Relaxed structures: I4mm Pb2ZrTiO6(100) [perovskite (110)] on P21/c SrBiO3(010)

1 cell of Pb2ZrTiO6(100) on 1 of SrBiO3(010), with [010] along [100]; the film is strained by +4.5% and +2.3% in the plane and −1.9% along its normal. The learned potential PET-MAD placed the film on the substrate, for up to three pairs of terminations. DFT then relaxed up to 6 Å on each side of the interface, with the rest of the substrate held and the rest of the film rigid, and the same atoms of each slab alone.

The strained slab of I4mm Pb2ZrTiO6(100) [perovskite (110)] alone (42 O, 14 Pb, 7 Ti and 7 Zr atoms), relaxed in r2SCAN+rVV10:
70
Lattice="5.9366 0 0 0 8.4787 0 0 0 33.6" pbc="T T F"
O 5.259 8.352 7.1
O 2.124 4.142 7.534
Pb 3.699 6.823 7.867
O 5.637 6.032 8.426
Pb 3.209 2.42 8.506
Zr 0.465 4.236 8.515
Ti 0.01 0.307 8.632
O 0.082 2.154 8.585
O 1.557 8.215 9.613
O 4.224 3.994 9.756
O 4.547 8.294 9.775
O 1.387 4.235 10.237
O 2.806 1.966 11.07
Ti 3.119 4.365 11.199
Zr 2.932 8.471 11.155
O 3.192 6.176 11.284
Pb 5.834 6.632 11.262
Pb 0.332 2.396 11.369
O 4.507 3.98 12.536
O 1.479 8.223 12.646
O 4.544 8.219 12.646
O 1.666 3.942 12.71
Ti 0.044 0.083 14.005
O 0.043 1.867 14.01
Pb 3.014 2.493 14.003
Zr 0.045 4.327 14.005
O 0.045 6.245 14.007
Pb 3.012 6.702 14.004
O 1.576 3.98 15.433
O 4.448 3.983 15.433
O 1.479 8.222 15.366
O 4.544 8.221 15.366
Zr 3.013 0.087 16.791
O 3.013 2.006 16.794
Pb 0.043 2.463 16.79
Ti 3.012 4.322 16.792
O 3.011 6.106 16.796
Pb 0.046 6.733 16.79
O 1.576 3.981 18.152
O 4.447 3.982 18.153
O 1.479 8.223 18.22
O 4.544 8.219 18.22
Ti 0.044 0.083 19.579
O 0.043 1.867 19.583
Pb 3.014 2.493 19.577
Zr 0.045 4.327 19.578
O 0.045 6.245 19.58
Pb 3.012 6.702 19.577
O 1.479 8.222 20.94
O 4.544 8.221 20.939
O 1.576 3.98 21.006
O 4.448 3.983 21.006
Pb 5.666 2.405 22.259
O 2.848 6.184 22.322
Pb 0.174 6.655 22.347
Zr 3.091 -0.001 22.445
Ti 2.89 4.374 22.398
O 3.205 1.96 22.452
O 4.552 4.161 23.469
O 1.756 4.003 23.82
O 1.478 8.311 23.813
O 4.487 8.26 23.978
Ti 0.096 0.323 24.984
O 0.051 2.172 25.091
Pb 2.791 2.448 25.095
Zr 5.522 4.23 25.149
O 0.34 6.039 25.17
Pb 2.31 6.77 25.709
O 3.874 4.138 26.159
O 0.811 8.343 26.499

The interface (16 Bi, 90 O, 14 Pb, 16 Sr, 7 Ti and 7 Zr atoms), relaxed in r2SCAN+rVV10:
150
Lattice="5.9366 0 0 0 8.4787 0 0 0 57.6" pbc="T T F"
O 4.599 4.269 6.918
O 1.898 3.98 7.207
Sr 3.134 6.045 7.706
Bi 0.159 0.109 8.152
Bi 0.197 4.249 8.198
Sr 3.337 2.408 8.254
O 0.584 6.333 8.397
O 4.066 8.331 8.456
O 5.718 2.246 8.726
O 4.115 4.814 9.564
O 0.832 0.131 10.158
O 1.094 4.112 10.184
O 3.363 2.263 10.859
Sr 5.891 6.328 10.917
Bi 2.847 0.009 11.184
Bi 2.949 4.298 11.215
Sr 5.91 2.176 11.36
O 2.368 6.308 11.542
O 4.687 4.677 12.353
O 4.83 7.989 12.487
O 1.862 3.75 12.938
O 1.718 0.437 13.072
Sr 3.046 6.366 13.933
O 5.32 2.019 13.988
Bi 0 0 14.243
Bi 0 4.239 14.243
O 0.617 6.46 14.498
Sr 2.891 2.113 14.553
O 4.218 8.042 15.413
O 4.075 4.729 15.547
O 1.107 0.489 15.999
O 1.25 3.802 16.133
O 3.585 2.22 17.048
Sr 5.859 6.352 16.993
Bi 2.968 0 17.303
Bi 2.968 4.239 17.303
Sr 0.078 2.127 17.613
O 2.352 6.259 17.558
O 4.687 4.677 18.474
O 4.83 7.989 18.608
O 1.862 3.75 19.059
O 1.718 0.437 19.193
O 5.32 2.019 20.108
Sr 3.046 6.366 20.053
Bi 0 0 20.363
Bi 0 4.239 20.363
O 0.617 6.46 20.619
Sr 2.891 2.113 20.674
O 4.218 8.042 21.534
O 4.075 4.729 21.668
O 1.107 0.489 22.119
O 1.25 3.802 22.253
Sr 5.859 6.352 23.114
O 3.585 2.22 23.168
Bi 2.968 0 23.424
Bi 2.968 4.239 23.424
Sr 0.078 2.127 23.734
O 2.352 6.259 23.679
O 4.687 4.677 24.594
O 4.83 7.989 24.728
O 1.862 3.75 25.179
O 1.718 0.437 25.314
Sr 3.022 6.306 26.23
O 5.33 1.975 26.264
Bi 0.016 4.197 26.45
O 0.464 6.417 26.528
Bi 0.024 8.459 26.458
Sr 2.89 2.139 26.864
O 4.275 7.965 27.715
O 4.201 4.574 27.914
O 1.212 0.512 28.216
O 1.333 3.767 28.269
O 2.166 6.46 28.7
Sr 5.808 6.248 29.113
O 3.545 1.816 29.275
Bi 2.968 8.32 29.431
Bi 2.828 4.588 29.541
Sr 0.071 2.173 29.816
O 3.913 6.722 30.45
O 1.705 0.338 31.046
O 0.456 4.571 30.954
O 4.769 0.562 31.442
Zr 0.437 0.208 32.616
Pb 3.536 2.009 32.686
O 0.346 2.539 32.744
Ti 0.352 4.402 32.745
Pb 3.743 6.811 32.688
O 0.145 6.722 32.814
O 4.643 4.603 33.687
O 1.971 0.537 34.045
O 1.729 4.71 34.006
O 4.738 0.499 34.121
Pb 0.761 2.214 35.342
O 3.224 2.543 35.428
Zr 3.417 4.496 35.356
Ti 3.428 0.208 35.468
Pb 0.647 6.42 35.484
O 3.278 6.853 35.477
O 1.878 0.529 36.736
O 4.698 0.494 36.843
O 1.833 4.804 36.816
O 4.898 4.8 36.816
Zr 0.396 0.217 38.175
Pb 3.363 2.051 38.173
O 0.398 2.678 38.18
Ti 0.397 4.461 38.175
Pb 3.366 6.321 38.174
O 0.396 6.777 38.177
O 1.833 4.802 39.536
O 4.898 4.801 39.536
O 1.93 0.561 39.603
O 4.801 0.565 39.603
Ti 3.365 0.222 40.962
Pb 0.397 2.082 40.96
O 3.364 2.538 40.964
Zr 3.364 4.457 40.962
Pb 0.395 6.29 40.96
O 3.366 6.917 40.966
O 1.93 0.562 42.323
O 4.801 0.563 42.322
O 1.833 4.804 42.39
O 4.898 4.8 42.389
Zr 0.396 0.217 43.748
Pb 3.363 2.051 43.747
Ti 0.397 4.461 43.749
Pb 3.366 6.321 43.747
O 0.398 2.678 43.753
O 0.396 6.777 43.75
O 1.833 4.802 45.109
O 4.898 4.801 45.11
O 1.93 0.561 45.176
O 4.801 0.565 45.176
Pb 0.712 2.139 46.429
Pb 0.267 6.368 46.517
O 3.529 6.838 46.492
Ti 3.488 0.17 46.568
O 3.173 2.584 46.622
Zr 3.286 4.545 46.615
O 1.826 0.383 47.639
O 4.621 0.541 47.99
O 4.9 4.712 47.983
O 1.89 4.763 48.148
Ti 0.345 4.222 49.154
Zr 0.856 0.314 49.319
Pb 3.587 2.096 49.265
O 0.389 2.372 49.261
O 0.1 6.984 49.34
Pb 4.068 6.253 49.879
O 2.503 0.406 50.329
O 5.566 4.68 50.669
